Relaxed surfaces of Ba19In9N9 (C2/m)

Miller indices refer to the conventional cell with roughly a = 57.3 Å, b = 7.9 Å, c = 10.2 Å, beta = 97.2°. A slab's termination, or an adsorbate's site, needn't be the most stable one. Unless it was free, the lattice is the bulk crystal's, which may come from another functional.

A (11-1) slab (76 Ba, 36 In and 36 N atoms), relaxed in r2SCAN+rVV10 with the first 50 atoms held:
148
Lattice="12.7957 0 0 -5.2517 28.402 0 0 0 28.1435" pbc="T T F"
Ba 8.038 15.653 11.943
N 1.692 15.914 12.068
Ba 4.804 6.974 12.234
Ba -0.907 25.46 12.186
N -0.985 20.107 12.296
Ba 1.796 0.444 12.392
N 5.376 14.449 12.448
Ba 8.166 5.108 12.506
Ba -0.936 14.738 12.507
Ba 2.692 24.193 12.628
In 11.838 3.592 12.846
In 6.1 22.128 12.776
N 5.591 4.576 12.934
In 9.529 1.755 12.989
N 9.198 13.386 13.027
Ba 2.941 13.643 13.038
Ba 5.701 1.856 13.108
Ba 2.883 4.11 13.098
N 0.318 23.291 13.227
Ba -2.411 22.151 13.382
In 4.347 19.642 13.486
Ba 6.726 12.527 13.579
In 7.271 19.417 13.791
Ba 0.937 20.831 13.796
Ba -1.947 18.051 14.019
Ba 10.419 11.346 14.125
Ba 7.535 8.566 14.347
In 1.201 9.98 14.353
Ba 1.746 16.87 14.564
In 4.126 9.756 14.657
Ba 10.884 7.246 14.761
N 8.154 6.106 14.916
Ba 5.59 25.288 15.045
Ba 2.771 27.541 15.035
Ba 5.532 15.755 15.105
N -0.725 16.011 15.117
N 2.882 24.821 15.209
In -1.056 27.642 15.155
In -3.365 25.805 15.298
In 2.372 7.269 15.367
Ba 5.781 5.204 15.516
Ba 9.409 14.659 15.637
Ba 0.307 24.289 15.637
N 3.097 14.948 15.696
Ba 11.929 0.551 15.752
N 9.458 9.29 15.847
Ba 3.669 22.423 15.91
Ba 9.38 3.937 15.957
N 6.781 13.484 16.076
Ba 0.435 13.744 16.2
Ba 2.621 11.032 7.884
Ba -0.475 8.126 7.958
In 8.918 9.392 8.335
Ba 6.404 16.405 8.253
In 5.958 9.553 8.45
Ba 3.077 7.065 8.557
Ba 7.576 27.246 8.817
In 3.87 27.531 8.845
Ba -2.465 25.028 8.883
Ba -2.262 15.51 8.984
N -0.085 5.948 9.089
N 1.634 9.075 9.206
N 4.401 15.425 9.226
In 1.433 25.769 9.206
N 7.48 24.698 9.327
Ba 10.416 5.021 9.355
Ba 5.022 24.249 9.448
In 7.259 7.036 9.517
Ba 1.834 14.646 9.469
Ba 4.177 0.278 9.622
Ba 1.328 3.927 9.604
N 8.091 14.92 9.575
Ba 8.276 22.32 9.699
Ba 5.527 13.34 9.978
N 2.543 12.247 10.073
N -1.102 13.526 10.05
In 8.414 1.708 10.189
Ba 5.124 4.021 10.324
Ba 9.259 12.536 10.326
N -2.99 27.086 10.361
Ba 0.035 11.353 10.544
In 11.468 1.623 10.622
Ba -0.139 22.147 10.714
N 3.006 5.694 10.787
Ba -2.849 19.046 10.767
N -2.49 23.481 10.928
Ba 0.556 17.923 11.03
In 6.32 19.538 10.95
In 3.747 21.027 10.983
In 9.708 8.314 11.072
In 7.128 9.702 11.103
Ba 3.36 10.161 11.122
Ba 0.661 7.151 11.327
N 3.655 2.014 11.428
Ba 4.258 16.661 11.433
N -1.882 16.936 11.372
In 2.134 27.541 11.396
Ba -4.577 25.22 11.786
In 5.107 27.479 11.792
In 3.366 1.919 16.351
Ba 0.254 4.177 16.358
In 6.339 1.857 16.747
Ba 4.215 12.736 16.711
N 4.817 27.383 16.716
N 10.355 12.461 16.771
Ba 7.812 22.246 16.816
Ba 5.113 19.236 17.021
In 1.345 19.695 17.041
Ba 7.917 11.474 17.114
In -1.235 21.083 17.072
N 10.962 5.916 17.215
In 4.726 8.371 17.161
In 2.153 9.859 17.193
Ba 8.611 7.25 17.429
Ba -1.474 10.352 17.376
N 5.467 23.703 17.357
In -2.995 27.774 17.522
Ba 8.438 18.044 17.6
N 11.463 2.311 17.782
Ba -0.786 16.862 17.818
Ba 3.348 25.377 17.82
In 0.059 27.69 17.955
N 9.575 15.872 18.094
N 5.93 17.15 18.071
Ba 2.945 16.057 18.165
Ba 0.197 7.078 18.444
Ba 9.547 0.717 18.521
Ba 7.145 25.47 18.539
N 0.381 14.477 18.569
In 1.213 22.361 18.627
Ba 3.451 5.148 18.696
Ba 6.639 14.751 18.674
N 0.993 4.699 18.817
Ba -1.944 24.376 18.788
In 7.04 3.628 18.937
N 4.072 13.972 18.918
N 6.839 20.322 18.937
N -4.238 23.449 19.054
Ba -2.061 13.887 19.16
In 4.603 1.866 19.299
Ba 0.897 2.152 19.326
Ba 10.938 4.369 19.26
Ba 5.395 22.333 19.586
In 2.515 19.844 19.694
In -0.446 20.006 19.809
Ba 2.069 12.993 19.891
Ba -3.847 21.271 20.186
Ba 5.852 18.365 20.26

A (100) slab (38 Ba, 18 In and 18 N atoms), relaxed in r2SCAN+rVV10 with the first 50 atoms held:
74
Lattice="7.9445 0 0 0 10.0307 0 0 0 43.1364" pbc="T T F"
Ba 2.018 4.917 12.275
Ba 5.927 4.917 12.275
N 2.026 0.024 12.531
N 5.918 0.024 12.531
Ba 0 1.534 13.326
Ba 3.972 1.636 13.407
N 3.972 6.886 13.501
Ba 2.077 8.456 14.605
Ba 5.868 8.456 14.605
Ba 3.972 5.717 15.656
In 0 5.537 15.978
In 1.583 3.06 16.212
In 6.362 3.06 16.212
N 3.972 8.182 16.715
Ba 3.972 0.603 17.391
In 0 1.008 17.595
In 0 4.043 18.72
Ba 2.184 7.778 18.723
Ba 5.76 7.778 18.723
Ba 3.972 4.088 18.914
N 3.972 9.845 19.867
N 3.972 6.325 20.153
Ba 2.052 1.32 20.788
Ba 5.893 1.32 20.788
N 3.972 3.084 21.333
Ba 2.174 5.114 21.805
Ba 5.771 5.114 21.805
Ba 3.972 8.281 22.069
In 0 8.292 22.314
N 3.972 5.643 23.78
In 0 2.687 24.12
Ba 3.972 2.943 24.057
In 1.5 0.018 24.155
In 6.445 0.018 24.155
Ba 2.144 6.477 25.446
Ba 5.8 6.477 25.446
In 1.5 2.906 26.738
In 6.445 2.906 26.738
In 0 0.237 26.772
Ba 3.972 10.012 26.835
N 3.972 7.312 27.113
In 0 4.663 28.578
Ba 3.972 4.674 28.824
Ba 2.174 7.841 29.088
Ba 5.771 7.841 29.088
N 3.972 9.871 29.559
Ba 2.052 1.604 30.104
Ba 5.893 1.604 30.104
N 3.972 6.63 30.74
N 3.972 3.11 31.025
Ba 1.833 8.225 8.078
Ba 6.112 8.225 8.078
Ba 0 4.892 9.064
Ba 3.972 4.922 9.143
N 0 9.437 9.221
N 1.964 6.416 9.872
N 5.981 6.416 9.872
Ba 1.887 1.49 10.248
Ba 6.057 1.49 10.248
N 0 3.137 11.021
N 3.972 3.418 11.381
Ba 0 8.184 11.353
Ba 3.972 8.268 11.371
In 0 8.904 31.874
Ba 2.183 5.243 32.113
Ba 5.761 5.243 32.113
Ba 3.972 8.813 32.084
In 0 1.401 33.373
Ba 3.972 2.601 33.785
N 3.972 5.135 33.933
In 0 7.556 34.414
In 1.781 9.754 34.923
In 6.163 9.754 34.923
Ba 3.972 6.709 35.683

A (110) slab (76 Ba, 36 In and 36 N atoms), relaxed in r2SCAN+rVV10 with the first 64 atoms held:
148
Lattice="10.0307 0 0 -3.5532 28.6641 0 0 0 31.1895" pbc="T T F"
Ba 8.227 1.143 12.129
N 3.394 1.871 12.231
N 0.153 3.041 12.394
N 6.664 3.323 12.434
Ba -2.252 19.556 12.5
Ba 2.39 4.267 12.566
In 3.06 16.986 12.748
Ba 5.874 5.776 12.777
N 8.326 6.445 12.871
Ba 1.32 21.583 12.917
Ba 5.114 22.607 12.937
Ba 0.76 7.494 13.018
N -0.409 9.628 13.316
Ba 4.842 9.721 13.329
Ba 6.477 26.209 13.471
N 3.119 11.659 13.6
Ba 8.264 11.766 13.615
Ba 1.363 1.155 13.947
Ba 1.534 13.909 13.915
In 0.018 24.841 13.931
Ba 5.157 2.145 14.208
In 5.537 16.535 14.283
In 2.906 27.398 14.289
Ba 8.73 4.209 14.363
In 1.008 18.136 14.507
In 4.043 19.25 14.663
Ba 8.052 8.272 15.04
In -1.739 22.81 15.161
In 3.418 6.612 15.307
N 6.453 10.319 15.378
Ba 1.561 10.572 15.422
In 2.687 24.598 15.411
Ba 4.917 12.588 15.768
N 0.024 12.84 15.812
In 0.237 27.225 15.779
In 3.06 16.547 15.882
In 8.216 0.349 16.029
Ba -1.574 14.887 16.149
In 2.434 3.91 16.527
In 5.469 5.023 16.683
Ba -2.252 18.951 16.826
In 0.94 6.625 16.907
In 0.018 24.425 16.901
Ba 1.32 21.014 16.981
Ba 5.114 22.004 17.243
Ba 4.944 9.251 17.274
In 2.906 26.983 17.259
Ba 8.245 11.393 17.574
N 3.358 11.5 17.589
Ba 6.477 25.615 17.718
Ba 1.636 13.438 17.86
N 6.886 13.531 17.873
Ba 5.717 15.666 18.172
Ba 1.363 0.553 18.252
Ba 5.157 1.576 18.272
N -1.849 16.714 18.319
In 3.418 6.174 18.442
Ba 0.603 17.383 18.412
Ba 4.088 18.892 18.623
Ba 8.73 3.603 18.69
N -0.186 19.836 18.756
N 6.325 20.119 18.795
N 3.084 21.288 18.959
Ba -1.75 22.016 19.061
Ba 5.261 14.094 7.91
Ba -1.346 16.445 8.091
In 2.217 25.553 8.141
In -0.613 25.035 8.364
In 0.221 27.793 8.496
In 2.797 16.751 8.962
Ba 1.576 13.498 9.059
Ba -2.157 20.386 9.076
Ba 1.415 22.042 9.098
In 3.045 28.124 9.12
In 2.481 5.208 9.179
Ba 4.979 10.371 9.21
In 5.386 6.033 9.297
N 0.807 16.042 9.257
In 0.93 7.729 9.385
N 3.993 12.64 9.432
Ba 5.13 23.229 9.42
N 7.248 14.726 9.503
Ba 8.126 12.333 9.804
Ba 6.45 26.777 9.799
N -1.948 18.089 10.154
Ba 1.414 1.643 10.376
Ba 5.155 2.572 10.377
In 3.483 7.621 10.629
Ba 6.027 16.63 10.622
Ba 0.555 18.511 10.713
Ba 8.725 4.726 10.844
N -0.226 21.071 10.791
Ba 4.165 19.941 10.871
N 6.347 21.259 10.949
N 3.098 22.316 11.047
Ba 7.97 8.743 11.237
N 0.1 13.018 11.299
Ba -1.743 23.222 11.333
N 6.431 10.945 11.366
Ba -0.622 15.426 11.446
N 5.636 24.778 11.371
Ba 2.94 25.059 11.53
Ba 1.494 10.872 11.641
Ba 4.819 13.136 11.767
Ba -0.072 27.822 11.927
N -2.75 28.131 11.871
N 5.674 23.692 19.318
Ba 2.997 24.002 19.262
Ba 1.659 10.024 19.422
Ba 4.983 12.288 19.549
Ba 7.099 7.734 19.743
Ba -0.015 26.764 19.66
N 0.047 12.214 19.824
N -2.712 27.045 19.819
N 6.377 10.141 19.891
Ba 4.667 28.601 19.857
Ba -1.492 14.416 19.953
N 3.379 0.843 20.142
N 0.131 1.9 20.24
Ba 2.313 3.218 20.318
Ba -2.247 18.434 20.346
N 6.704 2.089 20.398
Ba 5.922 4.648 20.477
Ba 0.45 6.529 20.568
In 2.995 15.538 20.56
Ba 1.323 20.587 20.813
Ba 5.064 21.517 20.814
N 8.425 5.07 21.035
Ba 8.382 10.826 21.386
Ba 6.505 25.046 21.39
N -0.77 8.433 21.686
N 2.485 10.519 21.758
In 5.548 15.43 21.805
Ba -2.206 28.595 21.77
N 5.67 7.117 21.932
In 1.092 17.126 21.893
Ba 1.499 12.788 21.979
In 3.997 17.951 22.01
Ba 5.062 1.117 22.092
Ba 8.635 2.773 22.113
Ba 4.901 9.661 22.13
In -0.121 23.699 22.07
In 3.68 6.408 22.227
In 2.703 24.03 22.693
In 3.538 26.789 22.826
In 0.707 26.27 23.048
Ba 7.823 6.714 23.098
Ba 1.217 9.066 23.28

A (60-1) slab (76 Ba, 36 In and 36 N atoms), relaxed in r2SCAN+rVV10 with the first 65 atoms held:
148
Lattice="7.9445 0 0 3.9723 38.8608 0 0 0 30.4547" pbc="T T F"
Ba 3.972 15.171 12.347
Ba 7.945 15.3 12.328
Ba 3.972 1.794 12.401
In 7.945 1.966 12.501
N 1.946 13.559 12.907
N 5.998 13.559 12.907
In 2.39 18.321 13.203
In 5.555 18.321 13.203
In 5.472 32.755 13.176
In 10.417 32.755 13.176
In 3.972 35.3 13.15
N 7.945 38.222 13.189
Ba 3.972 11.336 13.281
Ba 7.945 35.486 13.309
Ba 7.945 11.454 13.417
Ba 7.945 26.165 13.389
In 1.583 4.47 13.496
In 6.362 4.47 13.496
N 7.945 23.43 13.509
In 3.972 26.352 13.548
In 5.472 28.897 13.522
In 10.417 28.897 13.522
N 2.026 9.232 13.792
N 5.918 9.232 13.792
In 3.972 20.825 14.197
Ba 7.945 20.997 14.298
Ba 3.972 7.491 14.37
Ba 7.945 7.62 14.351
In 3.972 30.958 15.15
Ba 6.157 38.274 15.227
Ba 9.732 38.274 15.227
Ba 7.945 30.829 15.38
In 7.945 2.949 15.465
Ba 1.895 13.983 15.491
Ba 6.049 13.983 15.491
Ba 6.146 23.81 15.522
Ba 9.743 23.81 15.522
In 3.972 17.93 15.646
Ba 3.972 3.061 15.816
Ba 7.945 17.505 15.803
N 7.945 12.104 15.884
N 7.945 36.027 15.955
Ba 6.024 34.325 16.427
Ba 9.865 34.325 16.427
Ba 1.954 9.863 16.486
Ba 5.99 9.863 16.486
N 7.945 25.613 16.484
N 7.945 22.078 16.683
N 3.972 0.604 16.894
N 3.972 7.745 16.965
Ba 6.116 27.401 17.013
Ba 9.773 27.401 17.013
N 7.945 8.196 17.061
N 7.945 15.336 17.132
N 7.945 32.723 17.343
Ba 2.018 6.078 17.54
Ba 5.927 6.078 17.54
N 7.945 29.188 17.542
Ba 6.024 20.476 17.599
Ba 9.865 20.476 17.599
N 3.972 3.837 18.142
N 7.945 18.775 18.071
Ba 7.945 12.88 18.21
Ba 7.945 37.297 18.223
In 3.972 36.871 18.38
Ba 5.766 6.153 8.241
Ba 7.977 37.546 8.178
Ba 9.648 20.708 8.295
Ba 6.069 20.75 8.339
Ba 3.943 9.661 8.45
In 7.807 9.911 8.407
Ba 7.922 24.345 8.419
Ba 6.223 30.618 8.475
Ba 9.644 30.604 8.465
N 7.83 18.941 8.617
In 3.949 24.366 8.597
Ba 2.522 2.613 8.795
Ba 6.252 16.474 8.867
N 4.505 3.976 8.98
Ba 2.153 16.494 9.025
Ba 6.163 2.218 9.144
N 7.939 32.321 9.359
N 7.933 29.065 9.451
N 7.91 22.066 9.681
N 4.056 0.604 9.843
N 4.43 7.571 9.84
N 4.049 14.805 9.769
N 8.134 15.171 9.812
Ba 9.753 34.143 9.843
Ba 6.132 34.164 9.86
Ba 5.834 12.96 10.143
N 7.95 35.981 10.149
Ba 2.037 12.954 10.176
Ba 6.047 27.248 10.2
Ba 9.813 27.242 10.199
N 4.01 10.802 10.688
N 7.928 25.563 10.668
In 7.988 4.819 11.041
Ba 3.913 5.4 11.028
Ba 7.92 19.498 10.977
Ba 2.244 8.781 11.233
In 3.939 19.843 11.229
Ba 6.126 37.939 11.234
Ba 6.086 9.012 11.25
Ba 9.776 37.847 11.303
Ba 6.14 23.342 11.512
Ba 9.722 23.326 11.494
In 3.96 30.693 11.496
Ba 7.943 30.733 11.586
In 3.931 12.471 18.117
Ba 6.006 31.064 18.299
Ba 7.943 24.045 18.524
Ba 9.654 31 18.479
Ba 2.205 1.989 18.575
Ba 5.93 2.035 18.639
Ba 1.753 16.4 18.839
Ba 6.12 16.395 18.775
In 3.968 23.626 18.96
In 3.988 34.078 19.53
Ba 7.99 8.358 19.787
Ba 3.955 8.211 19.928
N 1.89 6.51 20.033
N 5.989 6.61 20.056
Ba 8.112 33.652 20.141
In 3.97 28.35 20.334
In 2.417 11.779 20.549
In 5.214 13 20.537
In 5.472 25.798 20.465
In 10.417 25.806 20.463
Ba 3.854 4.61 20.639
N 7.88 16.565 20.631
In 3.968 21.042 20.647
Ba 7.838 28.731 20.615
N 7.254 31.247 20.569
Ba 7.914 19.038 20.739
In 10.62 36.904 20.914
N 3.01 1.954 20.98
N 6.857 2.531 21.014
Ba 7.721 5.082 21.212
In 6.313 22.844 21.368
In 9.567 22.84 21.369
In 5.319 35.737 21.496
Ba 0.842 1.02 21.832
Ba 5.306 31.704 21.967
Ba 4.997 1.161 22.149
Ba 7.713 14.925 22.321
In 3.291 13.942 22.353
In 3.967 24.056 22.544
